Relaxed structures: Fd-3m MgAl2O4(110) on P-43m Cu3NbSe4(110)

1 cell of MgAl2O4(110) on 1 of Cu3NbSe4(110), with [1-10] along [001]; the film is strained by −1.4% and −1.4% in the plane and +0.9% along its normal. The learned potential PET-MAD placed the film on the substrate, for up to three pairs of terminations. DFT then relaxed up to 6 Å on each side of the interface, with the rest of the substrate held and the rest of the film rigid, and the same atoms of each slab alone.

The interface (28 Al, 18 Cu, 14 Mg, 6 Nb, 56 O and 24 Se atoms), relaxed in r2SCAN+rVV10:
146
Lattice="5.6223 0 0 0 7.9511 0 0 0 57.6" pbc="T T F"
Se 4.296 0.237 6.573
Cu 3.053 2.118 7.066
Se 1.396 5.998 8.543
Nb 2.812 7.944 8.542
Cu 0.006 0.035 8.59
Se 1.383 2.058 8.681
Cu 2.759 5.951 10.539
Cu 2.852 1.959 10.602
Se 4.225 3.978 10.558
Se 4.208 7.911 10.556
Se 1.397 1.975 12.554
Cu 0 3.976 12.554
Nb 2.811 3.976 12.554
Se 1.397 5.976 12.554
Se 4.226 0 14.529
Cu 2.811 1.988 14.542
Cu 2.811 5.963 14.542
Se 4.226 3.976 14.554
Cu 0 0 16.529
Nb 2.811 0 16.529
Se 1.397 2 16.529
Se 1.397 5.951 16.529
Se 4.226 0 18.53
Cu 2.811 1.988 18.517
Se 4.226 3.976 18.505
Cu 2.811 5.963 18.517
Se 1.397 1.975 20.505
Cu 0 3.976 20.505
Nb 2.811 3.976 20.505
Se 1.397 5.976 20.505
Se 4.226 0 22.48
Cu 2.811 1.988 22.493
Se 4.226 3.976 22.505
Cu 2.811 5.963 22.493
Cu 0 0 24.481
Nb 2.811 0 24.481
Se 1.397 2 24.481
Se 1.397 5.951 24.481
Se 4.121 3.893 26.411
Cu 2.852 5.915 26.413
Cu 2.758 1.92 26.541
Se 4.235 7.931 26.48
Cu 0.029 3.967 28.215
Se 1.366 6.038 28.258
Se 1.375 1.974 28.519
Nb 2.786 4.055 28.525
Cu 3.052 6.499 29.844
Se 4.487 4.606 30.164
O 2.875 0.151 30.906
Al 1.991 1.769 31.073
O 1.739 3.653 31.136
Mg 4.475 0.652 32.199
O 0.644 1.425 32.169
Mg 1.809 7.022 32.305
Al 0.512 4.175 32.391
O 0.264 5.91 32.433
O 3.163 2.079 32.457
Al 3.113 3.918 32.481
O 3.163 5.689 32.581
O 4.68 3.928 33.469
O 1.698 3.67 33.685
Al 4.563 5.91 33.746
Al 1.774 1.798 33.828
O 4.569 7.759 33.961
O 1.826 7.911 34.015
O 0.515 1.752 35.226
Mg 4.607 2.903 35.186
O 0.212 5.93 35.235
Al 0.376 7.812 35.236
O 3.039 1.79 35.257
Mg 1.78 4.848 35.254
O 3.359 5.912 35.273
Al 3.2 7.823 35.265
O 4.598 7.719 36.522
O 1.787 7.925 36.524
Al 1.787 1.859 36.683
Al 4.599 5.834 36.683
O 1.788 3.743 36.843
O 4.598 3.949 36.842
Mg 4.597 0.842 38.12
O 0.531 1.956 38.122
O 3.043 1.957 38.121
Al 0.381 3.846 38.12
Al 3.193 3.847 38.121
O 0.233 5.736 38.12
O 3.343 5.737 38.12
Mg 1.788 6.85 38.121
O 1.787 3.743 39.398
O 4.598 3.95 39.4
Al 1.788 1.859 39.559
Al 4.598 5.834 39.559
O 4.599 7.719 39.719
O 1.786 7.925 39.718
O 0.532 1.762 40.996
O 3.044 1.76 40.997
Mg 4.599 2.874 40.997
Mg 1.786 4.818 40.996
O 0.232 5.932 40.997
O 3.342 5.932 40.998
Al 0.382 7.822 40.997
Al 3.192 7.821 40.996
O 4.598 7.719 42.274
O 1.787 7.925 42.276
Al 1.787 1.859 42.435
Al 4.599 5.834 42.435
O 1.788 3.743 42.595
O 4.598 3.949 42.594
Mg 4.597 0.842 43.872
O 0.531 1.956 43.874
O 3.043 1.957 43.873
Al 0.381 3.846 43.872
Al 3.193 3.847 43.873
O 0.233 5.736 43.873
O 3.343 5.737 43.872
Mg 1.788 6.85 43.873
O 1.787 3.743 45.15
O 4.598 3.95 45.152
Al 1.788 1.859 45.311
Al 4.598 5.834 45.311
O 4.599 7.719 45.471
O 1.786 7.925 45.47
O 0.518 1.756 46.727
O 3.059 1.767 46.678
Mg 1.783 4.9 46.685
O 3.368 5.93 46.738
Mg 4.607 2.901 46.784
O 0.217 5.952 46.76
Al 0.375 7.816 46.766
Al 3.202 7.8 46.753
Al 1.808 1.851 48.035
O 1.794 0 48.056
O 4.6 7.757 48.067
O 1.702 3.713 48.199
Al 4.648 5.896 48.295
O 4.652 3.947 48.451
O 3.117 2.127 49.354
Al 3.078 3.977 49.397
O 3.288 5.709 49.489
Al 0.501 3.955 49.552
O 0.328 5.737 49.618
Mg 4.365 0.725 49.778
O 0.398 1.914 49.785
Mg 1.863 6.9 49.826
Al 1.932 1.881 50.701
O 1.868 3.679 50.825
O 2.617 0.339 51.047

The strained slab of Fd-3m MgAl2O4(110) alone (28 Al, 14 Mg and 56 O atoms), relaxed in r2SCAN+rVV10:
98
Lattice="5.6223 0 0 0 7.9511 0 0 0 33.6" pbc="T T F"
O 2.604 0.342 6.736
O 1.859 3.676 6.964
Al 1.926 1.883 7.087
Mg 4.356 0.723 8.006
O 0.399 1.915 8.027
Mg 1.852 6.899 7.95
Al 0.493 3.957 8.239
O 0.322 5.735 8.176
O 3.281 5.713 8.294
O 3.108 2.124 8.437
Al 3.068 3.982 8.386
O 4.641 3.945 9.338
Al 4.638 5.896 9.493
O 1.697 3.717 9.59
Al 1.793 1.851 9.748
O 4.589 7.758 9.724
O 1.785 7.947 9.735
Mg 4.593 2.899 11.008
O 0.209 5.949 11.032
Al 0.366 7.814 11.028
Al 3.191 7.8 11.039
O 0.507 1.755 11.064
O 3.046 1.764 11.109
Mg 1.775 4.897 11.111
O 3.36 5.929 11.051
O 4.589 7.716 12.325
O 1.778 7.923 12.327
Al 1.778 1.856 12.486
Al 4.589 5.831 12.486
O 1.779 3.741 12.646
O 4.588 3.947 12.645
Mg 4.588 0.84 13.924
O 0.521 1.954 13.925
O 3.034 1.954 13.924
Al 0.372 3.843 13.924
Al 3.184 3.844 13.924
O 0.223 5.733 13.924
O 3.334 5.735 13.923
Mg 1.778 6.847 13.924
O 1.778 3.741 15.201
O 4.589 3.947 15.203
Al 1.778 1.856 15.362
Al 4.589 5.832 15.362
O 4.59 7.716 15.523
O 1.777 7.922 15.521
O 0.523 1.759 16.799
O 3.034 1.757 16.8
Mg 4.59 2.872 16.8
Mg 1.776 4.815 16.8
O 0.222 5.93 16.8
O 3.332 5.929 16.801
Al 0.372 7.82 16.8
Al 3.183 7.819 16.8
O 4.589 7.716 18.077
O 1.778 7.923 18.079
Al 1.778 1.856 18.238
Al 4.589 5.831 18.238
O 1.779 3.741 18.399
O 4.588 3.947 18.397
Mg 4.588 0.84 19.676
O 0.521 1.954 19.677
O 3.034 1.954 19.676
Al 0.372 3.843 19.676
Al 3.184 3.844 19.676
O 0.223 5.733 19.676
O 3.334 5.735 19.675
Mg 1.778 6.847 19.676
O 1.778 3.741 20.953
O 4.589 3.947 20.955
Al 1.778 1.856 21.114
Al 4.589 5.832 21.114
O 4.59 7.716 21.275
O 1.777 7.922 21.273
O 0.508 1.754 22.531
O 3.049 1.764 22.482
Mg 1.774 4.897 22.488
O 3.359 5.928 22.542
Mg 4.598 2.899 22.588
O 0.208 5.949 22.563
Al 0.366 7.813 22.569
Al 3.193 7.798 22.556
Al 1.798 1.849 23.838
O 4.591 7.755 23.87
O 1.785 7.948 23.859
O 1.693 3.71 24.002
Al 4.638 5.894 24.098
O 4.642 3.944 24.255
O 3.108 2.124 25.157
Al 3.069 3.975 25.201
O 3.278 5.707 25.293
Al 0.492 3.953 25.355
O 0.319 5.735 25.422
Mg 4.355 0.723 25.581
O 0.388 1.912 25.589
Mg 1.853 6.898 25.629
Al 1.923 1.878 26.505
O 1.858 3.676 26.628
O 2.607 0.337 26.851
